Relaxed structures from a DFT study of the aqueous cleavage of the Si-O bond of Si(C2H5)(OH)2-OSiH3 (a cluster model of a low-k film or a silane's monolayer) by HF2⁻; 3 further explicit waters

They can include metastable forms and fragments. Learned potentials proposed many of the starting structures.

The reactants' complex (2 C, 2 F, 17 H, 6 O and 2 Si atoms, charge -1, singlet), relaxed in B3LYP-D4 in a continuum of water:
29
pbc="F F F"
C 2.978 1.554 1.764
C 2.343 1.665 0.367
Si 0.848 0.604 0.113
O -0.286 1.006 1.223
O 0.243 0.714 -1.418
O 1.275 -0.977 0.26
Si 0.98 -2.434 0.954
F -1.412 2.61 -1.977
F -3.43 2.066 -1.05
O -2.788 0.198 0.802
O -2.648 -2.178 -0.589
O -0.774 -1.588 -2.485
H 2.272 1.861 2.553
H 3.872 2.191 1.853
H 3.285 0.518 1.984
H 3.078 1.393 -0.411
H 2.056 2.711 0.157
H -1.223 0.679 1.091
H -0.367 1.472 -1.645
H 2.155 -2.832 1.767
H 0.758 -3.445 -0.107
H -0.219 -2.364 1.825
H -2.461 2.338 -1.503
H -2.75 -0.665 0.322
H -3.094 0.85 0.132
H -2.338 -2.921 -0.049
H -1.943 -2.037 -1.271
H -0.048 -2.228 -2.53
H -0.365 -0.761 -2.13

The products' complex (2 C, 2 F, 17 H, 6 O and 2 Si atoms, charge -1, singlet), relaxed in B3LYP-D4 in a continuum of water:
29
pbc="F F F"
C -3.039 1.761 0.969
C -2.465 0.336 0.88
Si -1.419 -0.001 -0.602
O -0.263 1.152 -0.74
O -0.803 -1.503 -0.696
O 1.897 0.294 -2.048
Si 1.727 -0.827 -3.25
F -2.37 0.097 -1.921
F 3.08 -0.31 0.036
O 1.574 1.341 1.469
O 0.694 -0.657 3.132
O 1.297 -2.096 0.796
H -3.679 1.993 0.102
H -2.238 2.516 0.999
H -3.65 1.888 1.876
H -3.279 -0.411 0.887
H -1.849 0.114 1.769
H 0.534 0.914 -1.291
H -0.002 -1.742 -0.134
H 2.774 -0.651 -4.289
H 1.826 -2.206 -2.708
H 0.397 -0.624 -3.873
H 2.44 0.042 -1.21
H 0.844 1.448 0.828
H 2.214 0.766 0.974
H 0.958 0.14 2.602
H -0.259 -0.557 3.276
H 2.016 -1.48 0.492
H 1.045 -1.735 1.676

An intermediate (2 C, 2 F, 17 H, 6 O and 2 Si atoms, charge -1, singlet), relaxed in B3LYP-D4 in a continuum of water:
29
pbc="F F F"
C -3.447 -0.914 -0.243
C -2.152 -1.56 0.259
Si -0.563 -0.55 0.256
O 0.544 -0.691 -1.039
O -0.084 0.286 1.659
O -1.168 0.936 -0.399
Si -1.346 1.624 -1.856
F 0.29 -2.017 0.976
F 4.244 -0.077 0.127
O 1.301 2.568 1.112
O 2.926 -2.013 1.669
O 2.494 1.19 -0.889
H -3.373 -0.617 -1.301
H -4.301 -1.608 -0.161
H -3.701 -0.009 0.33
H -2.289 -1.914 1.297
H -1.94 -2.477 -0.319
H 1.06 -1.51 -1.002
H 0.367 -0.282 2.3
H -2.458 2.61 -1.793
H -1.672 0.64 -2.925
H -0.121 2.354 -2.283
H 3.484 0.493 -0.322
H 0.773 1.779 1.402
H 1.892 2.768 1.853
H 1.983 -1.995 1.399
H 3.363 -1.335 1.118
H 1.766 0.529 -1.039
H 2.129 1.793 -0.185
